Relaxed structures: Fm-3m Cs2PtCl6(111) on Fm-3m Cs2TeCl6(111)

1 cell of Cs2PtCl6(111) on 1 of Cs2TeCl6(111), with [01-1] along [10-1]; the film is strained by +2.3% and +2.3% in the plane and −1.0% along its normal. The learned potential PET-MAD placed the film on the substrate, for up to three pairs of terminations. DFT then relaxed up to 6 Å on each side of the interface, with the rest of the substrate held and the rest of the film rigid, and the same atoms of each slab alone.

The interface (48 Cl, 16 Cs, 4 Pt and 4 Te atoms), relaxed in r2SCAN+rVV10:
72
Lattice="7.3418 0 0 -3.6709 6.3582 0 0 0 57.6" pbc="T T F"
Cl 1.823 1.06 6.68
Cl 5.518 1.053 6.684
Cl 3.67 4.254 6.673
Cs 0.005 4.24 6.753
Te 0.003 0.001 8.115
Cl 0.001 2.074 9.624
Cl -1.871 5.323 9.624
Cl 1.874 5.322 9.624
Cs 3.676 2.125 9.693
Cs 0 0 12.678
Cl 3.671 0.037 12.704
Cl 1.868 3.161 12.704
Cl 5.474 3.161 12.704
Te 3.671 2.119 14.177
Cl 1.868 1.078 15.649
Cl 5.474 1.078 15.649
Cl 3.671 4.202 15.649
Cs 0 4.239 15.675
Cs 3.671 2.119 18.673
Cl 0 2.157 18.699
Cl -1.803 5.28 18.699
Cl 1.803 5.28 18.699
Te 0 4.239 20.171
Cl -1.803 3.198 21.643
Cl 1.803 3.198 21.643
Cl 0 6.321 21.643
Cs 0 0 21.67
Cl 1.784 1.029 24.709
Cl 5.527 1.029 24.705
Cs -0.013 4.229 24.677
Cl 3.656 4.27 24.705
Te 3.653 6.346 26.189
Cl -0.021 2.08 27.659
Cs 3.649 2.106 27.682
Cl -1.878 5.298 27.659
Cl 1.839 5.299 27.654
Cl 3.638 0.191 30.726
Cl 1.984 3.054 30.726
Cl 5.291 3.054 30.728
Cs 3.639 6.338 30.661
Pt 3.636 2.099 32.075
Cl 1.976 1.141 33.417
Cl 5.295 1.141 33.419
Cl 3.635 4.016 33.419
Cs -0.035 4.219 33.491
Cs 3.634 2.097 36.431
Cl -0.035 2.297 36.525
Cl -1.702 5.176 36.525
Cl 1.624 5.176 36.524
Pt -0.038 4.217 37.865
Cl -1.696 3.256 39.21
Cl 1.622 3.255 39.206
Cl -0.039 6.136 39.206
Cs 3.633 6.334 39.301
Cs -0.037 4.216 42.234
Cl 1.624 0.937 42.326
Cl 5.64 0.937 42.327
Cl 3.636 4.416 42.327
Pt 3.633 6.336 43.667
Cl -0.039 1.898 45.009
Cl -2.049 5.374 45.008
Cl 1.975 5.376 45.012
Cs 3.633 2.096 45.103
Cs 3.633 6.341 48.045
Cl 3.631 0.186 48.162
Cl 1.978 3.057 48.158
Cl 5.29 3.054 48.157
Pt 3.633 2.101 49.514
Cl 1.972 1.143 50.857
Cl 5.29 1.136 50.857
Cl 3.635 4.02 50.855
Cs -0.032 4.221 50.866

The strained slab of Fm-3m Cs2PtCl6(111) alone (24 Cl, 8 Cs and 4 Pt atoms), relaxed in r2SCAN+rVV10:
36
Lattice="7.3418 0 0 -3.6709 6.3582 0 0 0 33.6" pbc="T T F"
Cl 3.627 0.183 6.728
Cl 1.97 3.054 6.728
Cl 5.285 3.054 6.73
Cs 3.63 6.333 6.739
Pt 3.626 2.096 8.066
Cl 1.97 1.14 9.421
Cl 5.282 1.139 9.421
Cl 3.627 4.008 9.423
Cs -0.045 4.215 9.513
Cs 3.626 2.091 12.465
Cl -0.043 2.291 12.558
Cl -1.71 5.169 12.558
Cl 1.616 5.17 12.557
Pt -0.046 4.21 13.898
Cl -1.704 3.25 15.243
Cl 1.614 3.248 15.239
Cl -0.048 6.13 15.239
Cs 3.625 6.328 15.334
Cs -0.045 4.21 18.267
Cl 1.616 0.931 18.359
Cl 5.632 0.931 18.361
Cl 3.628 4.41 18.36
Pt 3.625 6.33 19.701
Cl -0.048 1.891 21.042
Cl -2.057 5.368 21.042
Cl 1.967 5.369 21.046
Cs 3.625 2.089 21.137
Cs 3.625 6.334 24.078
Cl 3.623 0.18 24.196
Cl 5.282 3.048 24.19
Cl 1.97 3.05 24.192
Pt 3.625 2.095 25.548
Cl 1.964 1.137 26.89
Cl 5.282 1.13 26.89
Cl 3.627 4.014 26.888
Cs -0.04 4.215 26.899
